Relaxed structures from a DFT study of these cases:
- the reaction Mo(NtBu)2(NMe2)2 → Mo(NtBu)2(NMe2)* + NMe2* (Mo(NtBu)2(NMe2)2 = bis(tert-butylimido)bis(dimethylamido)molybdenum) on bare TiN(100)
- the reaction Mo(NtBu)2(NMe2)2 → C12H29MoN4* + H* (by C-H scission, with the H going to the surface's N; Mo(NtBu)2(NMe2)2 = bis(tert-butylimido)bis(dimethylamido)molybdenum) on bare TiN(100)
- bis(tert-butylimido)bis(dimethylamido)molybdenum adsorbed on bare TiN(100)

They can include metastable forms and reference structures, such as a clean host or a free molecule. Learned potentials proposed many of the starting structures, and made any amorphous part.

A slab (C12H30MoN84Ti80), relaxed in r2SCAN+rVV10 with the first 80 atoms held:
207
Lattice="13.3585 0 0 0 13.3585 0 0 0 30" pbc="T T F"
N 0 0 6
N 6.679 0 6
Ti 4.676 0.668 6
Ti 11.355 0.668 6
N 2.672 1.336 6
N 9.351 1.336 6
Ti 0.668 2.004 6
Ti 7.347 2.004 6
N 5.343 2.672 6
N 12.023 2.672 6
Ti 3.34 3.34 6
Ti 10.019 3.34 6
N 1.336 4.008 6
N 8.015 4.008 6
Ti 6.011 4.676 6
Ti 12.691 4.676 6
N 4.008 5.343 6
N 10.687 5.343 6
Ti 2.004 6.011 6
Ti 8.683 6.011 6
N 0 6.679 6
N 6.679 6.679 6
Ti 4.676 7.347 6
Ti 11.355 7.347 6
N 2.672 8.015 6
N 9.351 8.015 6
Ti 0.668 8.683 6
Ti 7.347 8.683 6
N 5.343 9.351 6
N 12.023 9.351 6
Ti 3.34 10.019 6
Ti 10.019 10.019 6
N 1.336 10.687 6
N 8.015 10.687 6
Ti 6.011 11.355 6
Ti 12.691 11.355 6
N 4.008 12.023 6
N 10.687 12.023 6
Ti 2.004 12.691 6
Ti 8.683 12.691 6
Ti 0 0 8.112
Ti 6.679 0 8.112
N 4.676 0.668 8.112
N 11.355 0.668 8.112
Ti 2.672 1.336 8.112
Ti 9.351 1.336 8.112
N 0.668 2.004 8.112
N 7.347 2.004 8.112
Ti 5.343 2.672 8.112
Ti 12.023 2.672 8.112
N 3.34 3.34 8.112
N 10.019 3.34 8.112
Ti 1.336 4.008 8.112
Ti 8.015 4.008 8.112
N 6.011 4.676 8.112
N 12.691 4.676 8.112
Ti 4.008 5.343 8.112
Ti 10.687 5.343 8.112
N 2.004 6.011 8.112
N 8.683 6.011 8.112
Ti 0 6.679 8.112
Ti 6.679 6.679 8.112
N 4.676 7.347 8.112
N 11.355 7.347 8.112
Ti 2.672 8.015 8.112
Ti 9.351 8.015 8.112
N 0.668 8.683 8.112
N 7.347 8.683 8.112
Ti 5.343 9.351 8.112
Ti 12.023 9.351 8.112
N 3.34 10.019 8.112
N 10.019 10.019 8.112
Ti 1.336 10.687 8.112
Ti 8.015 10.687 8.112
N 6.011 11.355 8.112
N 12.691 11.355 8.112
Ti 4.008 12.023 8.112
Ti 10.687 12.023 8.112
N 2.004 12.691 8.112
N 8.683 12.691 8.112
N 6.684 0 10.235
Ti 4.683 0.665 10.216
Ti 11.397 0.682 10.224
N 9.362 1.332 10.242
Ti 7.349 2.004 10.225
N 5.336 2.673 10.237
N 12.02 2.674 10.249
Ti 3.307 3.345 10.229
Ti 10.049 3.323 10.23
N 8.022 4.004 10.238
Ti 12.715 4.641 10.216
Ti 6.005 4.676 10.222
N 4.005 5.342 10.233
N 10.692 5.338 10.235
Ti 2.001 5.999 10.213
Ti 8.675 6.014 10.225
N 6.676 6.679 10.236
N 13.357 6.674 10.236
Ti 4.676 7.347 10.23
Ti 11.352 7.34 10.222
N 2.671 8.014 10.237
N 9.351 8.011 10.234
Ti 0.671 8.69 10.229
Ti 7.35 8.681 10.223
N 5.344 9.351 10.238
N 12.024 9.356 10.236
Ti 3.337 10.026 10.228
Ti 10.015 10.01 10.223
N 1.338 10.69 10.231
N 8.02 10.687 10.237
Ti 6.022 11.351 10.223
Ti 12.705 11.385 10.228
N 4.004 12.026 10.238
N 10.689 12.027 10.241
Ti 1.971 12.706 10.226
Ti 8.686 12.697 10.234
N 0.002 0.004 10.261
N 2.661 1.339 10.273
N 1.334 4 10.261
Ti 0.631 1.995 10.357
Ti 6.682 0.001 12.231
Ti 9.344 1.334 12.244
Ti 5.355 2.674 12.226
Ti 8.004 4.011 12.224
Ti 4.016 5.345 12.235
Ti 10.679 5.354 12.223
Ti 6.681 6.678 12.235
Ti 13.356 6.698 12.226
Ti 2.677 8.024 12.228
Ti 9.352 8.013 12.232
Ti 5.345 9.349 12.234
Ti 12.013 9.332 12.221
Ti 1.335 10.678 12.244
Ti 8.016 10.687 12.235
Ti 4.026 12.008 12.224
Ti 10.686 12.01 12.228
N 11.334 0.643 12.319
Ti 2.721 1.321 12.291
N 3.358 3.34 12.345
N 9.996 3.349 12.335
N 12.689 4.699 12.316
N 2.009 6.03 12.332
N 12.677 11.326 12.328
N 2.033 12.676 12.325
N 4.683 0.667 12.386
N 0.66 2.019 12.406
N 7.35 2.006 12.391
N 6.012 4.676 12.391
N 8.681 6.009 12.388
N 4.677 7.35 12.39
N 11.353 7.343 12.392
N 0.666 8.68 12.384
N 7.347 8.681 12.387
N 3.348 10.019 12.389
N 10.019 10.015 12.388
N 6.017 11.352 12.39
N 8.687 12.686 12.39
Ti 12.024 2.694 12.541
Ti 1.351 4.048 12.45
Ti 0.016 13.346 12.63
H 0.422 10.444 14.348
Mo 0.553 1.808 14.501
H 9.332 2.024 14.548
N 12.12 2.652 14.484
N 1.399 4.161 14.543
H 10.024 4.353 14.63
H 3.152 5.361 14.588
N 0.087 13.265 14.582
H 11.53 11.431 14.7
H 12.854 5.004 14.753
H 0.836 6.189 14.827
H 3.003 13.272 14.784
H 3.409 3.608 14.866
H 1.891 11.346 14.874
H 10.485 0.727 14.993
C 2.733 4.439 15.053
C 0.509 5.165 15.105
C 0.895 11.003 15.164
C 10.033 1.665 15.314
H 4.158 1.106 15.415
C 3.199 0.596 15.615
C 11.125 2.726 15.556
C 10.454 4.107 15.605
C 0.008 12.194 15.582
C 11.913 11.706 15.687
N 2.12 1.543 15.759
H 11.159 4.886 15.896
H 1.012 10.292 15.986
H 2.722 4.652 16.129
H 11.274 12.482 16.111
H 9.438 1.488 16.214
H 0.509 5.139 16.207
H 9.638 4.102 16.333
H 11.848 10.822 16.328
H 3.351 13.348 16.523
H 12.208 1.474 16.945
C 11.776 2.474 16.916
C 2.228 2.247 17.012
C 0.462 12.592 16.995
H 1.533 12.766 17.035
H 1.493 3.051 17.074
H 12.568 3.204 17.097
H 3.227 2.683 17.164
H 13.319 0.13 17.351
H 11.046 2.552 17.725
H 0.225 11.78 17.687
H 2.045 1.564 17.858

A slab (C12H30MoN84Ti80), relaxed in r2SCAN+rVV10 with the first 80 atoms held:
207
Lattice="13.3585 0 0 0 13.3585 0 0 0 30" pbc="T T F"
N 0 0 6
N 6.679 0 6
Ti 4.676 0.668 6
Ti 11.355 0.668 6
N 2.672 1.336 6
N 9.351 1.336 6
Ti 0.668 2.004 6
Ti 7.347 2.004 6
N 5.343 2.672 6
N 12.023 2.672 6
Ti 3.34 3.34 6
Ti 10.019 3.34 6
N 1.336 4.008 6
N 8.015 4.008 6
Ti 6.011 4.676 6
Ti 12.691 4.676 6
N 4.008 5.343 6
N 10.687 5.343 6
Ti 2.004 6.011 6
Ti 8.683 6.011 6
N 0 6.679 6
N 6.679 6.679 6
Ti 4.676 7.347 6
Ti 11.355 7.347 6
N 2.672 8.015 6
N 9.351 8.015 6
Ti 0.668 8.683 6
Ti 7.347 8.683 6
N 5.343 9.351 6
N 12.023 9.351 6
Ti 3.34 10.019 6
Ti 10.019 10.019 6
N 1.336 10.687 6
N 8.015 10.687 6
Ti 6.011 11.355 6
Ti 12.691 11.355 6
N 4.008 12.023 6
N 10.687 12.023 6
Ti 2.004 12.691 6
Ti 8.683 12.691 6
Ti 0 0 8.112
Ti 6.679 0 8.112
N 4.676 0.668 8.112
N 11.355 0.668 8.112
Ti 2.672 1.336 8.112
Ti 9.351 1.336 8.112
N 0.668 2.004 8.112
N 7.347 2.004 8.112
Ti 5.343 2.672 8.112
Ti 12.023 2.672 8.112
N 3.34 3.34 8.112
N 10.019 3.34 8.112
Ti 1.336 4.008 8.112
Ti 8.015 4.008 8.112
N 6.011 4.676 8.112
N 12.691 4.676 8.112
Ti 4.008 5.343 8.112
Ti 10.687 5.343 8.112
N 2.004 6.011 8.112
N 8.683 6.011 8.112
Ti 0 6.679 8.112
Ti 6.679 6.679 8.112
N 4.676 7.347 8.112
N 11.355 7.347 8.112
Ti 2.672 8.015 8.112
Ti 9.351 8.015 8.112
N 0.668 8.683 8.112
N 7.347 8.683 8.112
Ti 5.343 9.351 8.112
Ti 12.023 9.351 8.112
N 3.34 10.019 8.112
N 10.019 10.019 8.112
Ti 1.336 10.687 8.112
Ti 8.015 10.687 8.112
N 6.011 11.355 8.112
N 12.691 11.355 8.112
Ti 4.008 12.023 8.112
Ti 10.687 12.023 8.112
N 2.004 12.691 8.112
N 8.683 12.691 8.112
N 6.681 0 10.242
Ti 11.353 0.668 10.226
N 9.342 1.338 10.239
Ti 0.667 2.004 10.219
Ti 7.311 1.979 10.226
N 12.02 2.671 10.237
Ti 3.358 3.318 10.222
Ti 10.016 3.339 10.234
N 1.338 4.004 10.238
N 8.013 4.001 10.242
Ti 6.007 4.661 10.216
Ti 12.683 4.676 10.225
N 4.005 5.338 10.233
N 10.683 5.344 10.238
Ti 2.001 6.007 10.222
Ti 8.685 6.019 10.226
N 6.677 6.678 10.238
N 13.357 6.678 10.237
Ti 4.673 7.346 10.227
Ti 11.353 7.348 10.225
N 2.672 8.018 10.237
N 9.35 8.02 10.236
Ti 0.665 8.68 10.227
Ti 7.347 8.691 10.226
N 5.345 9.36 10.24
N 12.023 9.351 10.237
Ti 3.343 10.035 10.216
Ti 10.023 10.02 10.228
N 1.337 10.69 10.234
N 8.009 10.691 10.238
Ti 5.998 11.397 10.225
Ti 12.694 11.354 10.226
N 10.679 12.026 10.241
Ti 2.031 12.697 10.222
Ti 8.649 12.702 10.229
N 0.005 13.357 10.238
Ti 4.704 0.659 10.335
N 2.686 1.331 10.289
N 5.342 2.671 10.251
N 4.006 12.025 10.251
Ti 13.348 0.002 12.229
Ti 9.358 1.337 12.233
Ti 12.016 2.673 12.234
Ti 1.329 4.015 12.227
Ti 8.019 4.023 12.232
Ti 10.685 5.344 12.236
Ti 4.008 5.36 12.229
Ti 6.682 6.692 12.228
Ti 13.357 6.68 12.235
Ti 2.666 8.005 12.227
Ti 9.348 8.015 12.235
Ti 5.337 9.334 12.23
Ti 12.019 9.351 12.235
Ti 1.325 10.678 12.231
Ti 8.02 10.682 12.231
Ti 10.702 12.019 12.23
N 7.363 2.021 12.319
N 3.319 3.36 12.322
N 6.016 4.697 12.327
N 3.331 9.998 12.323
N 6.015 11.335 12.316
N 1.976 12.684 12.327
N 4.717 0.654 12.374
N 11.352 0.667 12.391
Ti 2.646 1.342 12.362
N 0.667 2.005 12.392
Ti 5.32 2.686 12.425
N 10.015 3.341 12.394
N 12.686 4.677 12.39
N 1.997 6.009 12.388
N 8.68 6.014 12.393
N 4.673 7.349 12.396
N 11.353 7.348 12.389
N 0.667 8.68 12.391
N 7.346 8.689 12.392
N 10.02 10.021 12.389
N 12.689 11.355 12.392
Ti 3.985 12.024 12.426
N 8.697 12.686 12.354
Ti 6.687 13.357 12.65
Mo 4.527 0.714 14.531
N 5.331 2.839 14.533
N 3.92 11.871 14.532
N 6.54 0.051 14.55
H 2.229 10.601 14.644
H 9.235 0.481 14.673
H 7.377 2.475 14.66
H 4.707 4.856 14.675
H 5.797 10.975 14.656
H 8.404 11.431 14.688
H 3.396 3.634 14.785
H 6.92 4.193 14.825
H 4.425 9.84 14.797
H 1.888 12.355 14.812
C 6.642 3.151 15.076
C 4.424 3.851 15.057
C 4.803 10.846 15.063
C 2.594 11.567 15.053
H 0.84 2.062 15.174
H 0.628 0.358 15.595
C 8.731 0.615 15.638
N 3.286 1.1 15.743
C 7.958 11.66 15.664
C 7.444 13.118 15.68
H 8.549 1.671 15.811
H 7.185 10.933 15.889
C 0.855 1.347 16
H 4.498 3.913 16.148
H 2.625 11.431 16.139
H 6.659 3.08 16.173
H 4.85 10.879 16.161
H 9.428 0.274 16.407
H 8.748 11.538 16.408
H 2.271 3.551 16.632
C 2.226 1.366 16.691
H 0.065 1.611 16.708
C 6.734 0.006 17.015
H 6.403 1.043 17.087
H 5.849 12.73 17.097
C 2.408 2.744 17.35
H 2.031 12.687 17.453
C 2.269 0.324 17.82
H 3.402 2.827 17.791
H 7.398 13.149 17.857
H 1.666 2.864 18.142
H 3.265 0.301 18.266
H 1.544 0.582 18.596

A slab (C12H30MoN84Ti80), relaxed in r2SCAN+rVV10 with the first 80 atoms held:
207
Lattice="13.3585 0 0 0 13.3585 0 0 0 30" pbc="T T F"
N 0 0 6
N 6.679 0 6
Ti 4.676 0.668 6
Ti 11.355 0.668 6
N 2.672 1.336 6
N 9.351 1.336 6
Ti 0.668 2.004 6
Ti 7.347 2.004 6
N 5.343 2.672 6
N 12.023 2.672 6
Ti 3.34 3.34 6
Ti 10.019 3.34 6
N 1.336 4.008 6
N 8.015 4.008 6
Ti 6.011 4.676 6
Ti 12.691 4.676 6
N 4.008 5.343 6
N 10.687 5.343 6
Ti 2.004 6.011 6
Ti 8.683 6.011 6
N 0 6.679 6
N 6.679 6.679 6
Ti 4.676 7.347 6
Ti 11.355 7.347 6
N 2.672 8.015 6
N 9.351 8.015 6
Ti 0.668 8.683 6
Ti 7.347 8.683 6
N 5.343 9.351 6
N 12.023 9.351 6
Ti 3.34 10.019 6
Ti 10.019 10.019 6
N 1.336 10.687 6
N 8.015 10.687 6
Ti 6.011 11.355 6
Ti 12.691 11.355 6
N 4.008 12.023 6
N 10.687 12.023 6
Ti 2.004 12.691 6
Ti 8.683 12.691 6
Ti 0 0 8.112
Ti 6.679 0 8.112
N 4.676 0.668 8.112
N 11.355 0.668 8.112
Ti 2.672 1.336 8.112
Ti 9.351 1.336 8.112
N 0.668 2.004 8.112
N 7.347 2.004 8.112
Ti 5.343 2.672 8.112
Ti 12.023 2.672 8.112
N 3.34 3.34 8.112
N 10.019 3.34 8.112
Ti 1.336 4.008 8.112
Ti 8.015 4.008 8.112
N 6.011 4.676 8.112
N 12.691 4.676 8.112
Ti 4.008 5.343 8.112
Ti 10.687 5.343 8.112
N 2.004 6.011 8.112
N 8.683 6.011 8.112
Ti 0 6.679 8.112
Ti 6.679 6.679 8.112
N 4.676 7.347 8.112
N 11.355 7.347 8.112
Ti 2.672 8.015 8.112
Ti 9.351 8.015 8.112
N 0.668 8.683 8.112
N 7.347 8.683 8.112
Ti 5.343 9.351 8.112
Ti 12.023 9.351 8.112
N 3.34 10.019 8.112
N 10.019 10.019 8.112
Ti 1.336 10.687 8.112
Ti 8.015 10.687 8.112
N 6.011 11.355 8.112
N 12.691 11.355 8.112
Ti 4.008 12.023 8.112
Ti 10.687 12.023 8.112
N 2.004 12.691 8.112
N 8.683 12.691 8.112
N 0.005 0.007 10.236
Ti 4.676 0.689 10.217
Ti 11.363 0.675 10.22
N 2.669 1.338 10.237
N 9.346 1.345 10.235
Ti 0.666 2.012 10.232
Ti 7.31 2.014 10.223
N 12.024 2.676 10.234
Ti 3.38 3.327 10.228
Ti 10.035 3.373 10.216
N 1.338 4.01 10.249
N 8.013 4.007 10.235
Ti 6.007 4.683 10.235
Ti 12.655 4.688 10.232
N 4.008 5.342 10.242
Ti 2.014 6.005 10.233
N 13.354 6.68 10.242
Ti 4.712 7.332 10.233
Ti 11.319 7.322 10.226
N 2.679 8.008 10.24
Ti 0.663 8.685 10.223
Ti 7.366 8.651 10.224
N 5.348 9.346 10.239
N 12.021 9.346 10.236
Ti 3.329 10.013 10.223
Ti 10.017 10.011 10.208
N 1.335 10.686 10.235
N 8.013 10.683 10.233
Ti 6.009 11.352 10.222
Ti 12.7 11.365 10.224
N 4.009 12.024 10.238
N 10.689 12.022 10.234
Ti 2.005 12.689 10.226
Ti 8.685 12.691 10.216
N 6.678 13.356 10.232
N 5.344 2.673 10.256
N 10.679 5.344 10.257
Ti 8.68 6.025 10.289
N 6.681 6.673 10.254
N 9.352 8.017 10.265
Ti -0.001 0.004 12.235
Ti 6.68 0.003 12.223
Ti 2.668 1.331 12.233
Ti 9.364 1.303 12.215
Ti 12.017 2.674 12.235
Ti 7.979 3.906 12.215
Ti 1.34 4.008 12.233
Ti 0.002 6.678 12.23
Ti 2.658 8.017 12.23
Ti 5.337 9.351 12.225
Ti 12.047 9.376 12.222
Ti 1.34 10.688 12.233
Ti 8.013 10.722 12.22
Ti 4.009 12.01 12.228
Ti 10.693 12.035 12.222
N 4.664 0.641 12.336
N 10.005 3.314 12.329
N 6.013 4.655 12.326
Ti 4.013 5.344 12.252
N 11.379 7.367 12.333
N 7.337 8.719 12.321
N 10.039 10.069 12.32
N 11.357 0.672 12.389
N 0.669 2.006 12.394
N 7.354 1.975 12.361
N 3.329 3.336 12.374
N 12.695 4.673 12.374
N 2.001 6.011 12.394
N 8.67 5.977 12.362
N 4.663 7.354 12.357
Ti 9.375 8.075 12.445
N 0.669 8.685 12.391
N 3.339 10.017 12.391
N 6.007 11.353 12.386
N 12.695 11.362 12.392
N 2.005 12.69 12.388
N 8.686 12.691 12.391
Ti 5.32 2.651 12.541
Ti 10.667 5.34 12.597
Ti 6.696 6.689 12.587
Mo 8.778 6.428 14.358
N 5.366 2.517 14.508
N 10.409 5.339 14.547
N 6.83 6.629 14.545
H 4.064 6.13 14.624
N 9.49 8.387 14.623
H 3.342 2.029 14.741
H 7.605 9.305 14.743
H 11.816 2.947 14.765
H 11.513 7.847 14.799
H 7.28 3.315 14.851
H 4.9 8.407 14.945
H 11.184 9.603 14.907
H 9.002 10.414 14.898
H 13.011 5.112 15.022
H 5.042 4.695 15.059
C 4.307 1.875 15.241
C 10.822 8.595 15.181
C 8.605 9.417 15.157
H 4.458 0.785 15.349
H 7.11 1.623 15.348
C 6.576 2.59 15.283
H 10.115 2.788 15.254
C 4.712 5.682 15.391
C 11.085 3.198 15.543
C 11.002 4.719 15.722
C 5.896 6.62 15.666
C 12.421 5.267 15.929
C 5.341 8.037 15.876
H 12.396 6.335 16.153
H 6.119 8.728 16.199
H 4.206 2.292 16.256
H 6.371 2.916 16.316
H 4.094 5.565 16.287
H 10.821 8.551 16.281
H 8.539 9.377 16.255
H 11.42 2.714 16.465
H 4.556 8.026 16.637
H 12.916 4.755 16.758
H 6.957 5.143 16.845
H 9.163 4.566 16.865
C 6.616 6.175 16.942
C 10.148 5.03 16.956
H 10.017 6.113 17.06
H 7.487 6.814 17.126
H 5.963 6.241 17.815
H 10.614 4.664 17.874

A slab (C12H30MoN84Ti80), relaxed in r2SCAN+rVV10 with the first 80 atoms held:
207
Lattice="13.3585 0 0 0 13.3585 0 0 0 30" pbc="T T F"
N 0 0 6
N 6.679 0 6
Ti 4.676 0.668 6
Ti 11.355 0.668 6
N 2.672 1.336 6
N 9.351 1.336 6
Ti 0.668 2.004 6
Ti 7.347 2.004 6
N 5.343 2.672 6
N 12.023 2.672 6
Ti 3.34 3.34 6
Ti 10.019 3.34 6
N 1.336 4.008 6
N 8.015 4.008 6
Ti 6.011 4.676 6
Ti 12.691 4.676 6
N 4.008 5.343 6
N 10.687 5.343 6
Ti 2.004 6.011 6
Ti 8.683 6.011 6
N 0 6.679 6
N 6.679 6.679 6
Ti 4.676 7.347 6
Ti 11.355 7.347 6
N 2.672 8.015 6
N 9.351 8.015 6
Ti 0.668 8.683 6
Ti 7.347 8.683 6
N 5.343 9.351 6
N 12.023 9.351 6
Ti 3.34 10.019 6
Ti 10.019 10.019 6
N 1.336 10.687 6
N 8.015 10.687 6
Ti 6.011 11.355 6
Ti 12.691 11.355 6
N 4.008 12.023 6
N 10.687 12.023 6
Ti 2.004 12.691 6
Ti 8.683 12.691 6
Ti 0 0 8.112
Ti 6.679 0 8.112
N 4.676 0.668 8.112
N 11.355 0.668 8.112
Ti 2.672 1.336 8.112
Ti 9.351 1.336 8.112
N 0.668 2.004 8.112
N 7.347 2.004 8.112
Ti 5.343 2.672 8.112
Ti 12.023 2.672 8.112
N 3.34 3.34 8.112
N 10.019 3.34 8.112
Ti 1.336 4.008 8.112
Ti 8.015 4.008 8.112
N 6.011 4.676 8.112
N 12.691 4.676 8.112
Ti 4.008 5.343 8.112
Ti 10.687 5.343 8.112
N 2.004 6.011 8.112
N 8.683 6.011 8.112
Ti 0 6.679 8.112
Ti 6.679 6.679 8.112
N 4.676 7.347 8.112
N 11.355 7.347 8.112
Ti 2.672 8.015 8.112
Ti 9.351 8.015 8.112
N 0.668 8.683 8.112
N 7.347 8.683 8.112
Ti 5.343 9.351 8.112
Ti 12.023 9.351 8.112
N 3.34 10.019 8.112
N 10.019 10.019 8.112
Ti 1.336 10.687 8.112
Ti 8.015 10.687 8.112
N 6.011 11.355 8.112
N 12.691 11.355 8.112
Ti 4.008 12.023 8.112
Ti 10.687 12.023 8.112
N 2.004 12.691 8.112
N 8.683 12.691 8.112
N 6.681 0.001 10.234
Ti 4.684 0.67 10.208
Ti 11.394 0.684 10.22
N 9.36 1.334 10.24
Ti 7.349 2.007 10.224
N 5.338 2.675 10.234
N 12.019 2.673 10.244
Ti 3.313 3.35 10.225
Ti 10.049 3.324 10.224
N 8.023 4.005 10.238
Ti 12.711 4.635 10.209
Ti 6.005 4.676 10.222
N 4.006 5.343 10.232
N 10.691 5.339 10.236
Ti 2.001 5.997 10.208
Ti 8.672 6.01 10.222
N 0 6.676 10.238
N 6.675 6.678 10.235
Ti 4.676 7.345 10.23
Ti 11.353 7.344 10.23
N 2.672 8.012 10.239
N 9.348 8.008 10.232
Ti 0.679 8.713 10.232
Ti 7.348 8.68 10.222
N 5.342 9.351 10.235
N 12.024 9.353 10.232
Ti 3.33 10.026 10.219
Ti 10.016 10.012 10.224
N 8.016 10.686 10.234
Ti 6.021 11.351 10.216
Ti 12.721 11.365 10.226
N 4.009 12.028 10.236
N 10.693 12.025 10.24
Ti 1.973 12.682 10.228
Ti 8.686 12.695 10.24
N 2.663 1.337 10.27
Ti 0.637 2.002 10.336
N 1.336 4.003 10.256
N 1.341 10.688 10.262
N 0.004 13.357 10.266
Ti 9.343 1.35 12.241
Ti 5.356 2.67 12.224
Ti 8.006 4.014 12.226
Ti 4.015 5.347 12.235
Ti 10.681 5.361 12.224
Ti 0.004 6.683 12.223
Ti 6.679 6.681 12.234
Ti 2.674 8.005 12.229
Ti 9.337 8.007 12.23
Ti 5.339 9.35 12.23
Ti 11.979 9.253 12.214
Ti 8.002 10.674 12.232
Ti 4.041 12.031 12.222
Ti 10.602 12.04 12.221
Ti 6.694 13.357 12.231
N 11.326 0.651 12.308
Ti 2.723 1.329 12.288
N 3.363 3.342 12.338
N 9.997 3.352 12.343
N 12.689 4.697 12.316
N 2.01 6.028 12.334
N 2.049 12.682 12.309
N 4.689 0.672 12.376
N 0.663 2.045 12.382
N 7.349 2.013 12.39
Ti 1.351 4.042 12.448
N 6.011 4.676 12.388
N 8.675 6.007 12.387
N 4.678 7.346 12.39
N 11.348 7.329 12.406
N 0.662 8.671 12.367
N 7.343 8.679 12.387
N 3.357 10.017 12.402
N 10.011 10.011 12.386
Ti 1.442 10.661 12.418
N 12.631 11.339 12.36
N 6.018 11.353 12.386
N 8.675 12.691 12.404
Ti 0.031 0.062 12.548
Ti 12.02 2.705 12.559
H 13.037 11.2 13.326
Mo 0.601 1.766 14.472
N 12.149 2.609 14.483
N 1.409 4.136 14.541
N 0.137 13.242 14.497
H 9.41 1.87 14.571
H 3.153 5.351 14.6
C 0.992 10.922 14.644
H 11.499 11.432 14.608
H 10.019 4.214 14.79
H 12.852 4.953 14.772
H 0.82 6.155 14.849
H 3.064 13.214 14.766
H 3.424 3.597 14.857
H 2.049 11.12 14.874
H 10.591 0.58 14.97
C 2.741 4.421 15.054
C 0.508 5.124 15.118
H 0.757 9.954 15.107
H 4.204 1.121 15.278
C 10.124 1.499 15.322
C 0.147 12.032 15.338
C 12.048 11.563 15.546
C 3.279 0.585 15.553
C 11.191 2.575 15.59
N 2.171 1.494 15.717
C 10.487 3.93 15.738
H 11.186 4.711 16.038
H 2.728 4.62 16.132
H 12.033 10.604 16.069
H 11.501 12.291 16.148
H 9.536 1.284 16.219
H 0.516 5.086 16.219
H 3.5 0.027 16.476
H 9.701 3.869 16.497
H 1.745 12.526 16.74
H 12.421 1.293 16.837
C 0.692 12.27 16.755
C 11.907 2.255 16.905
C 2.258 2.179 16.985
H 1.515 2.976 17.051
H 12.642 3.03 17.13
H 3.251 2.622 17.152
H 0.58 11.349 17.333
H 0.148 13.062 17.276
H 11.201 2.203 17.737
H 2.071 1.478 17.814
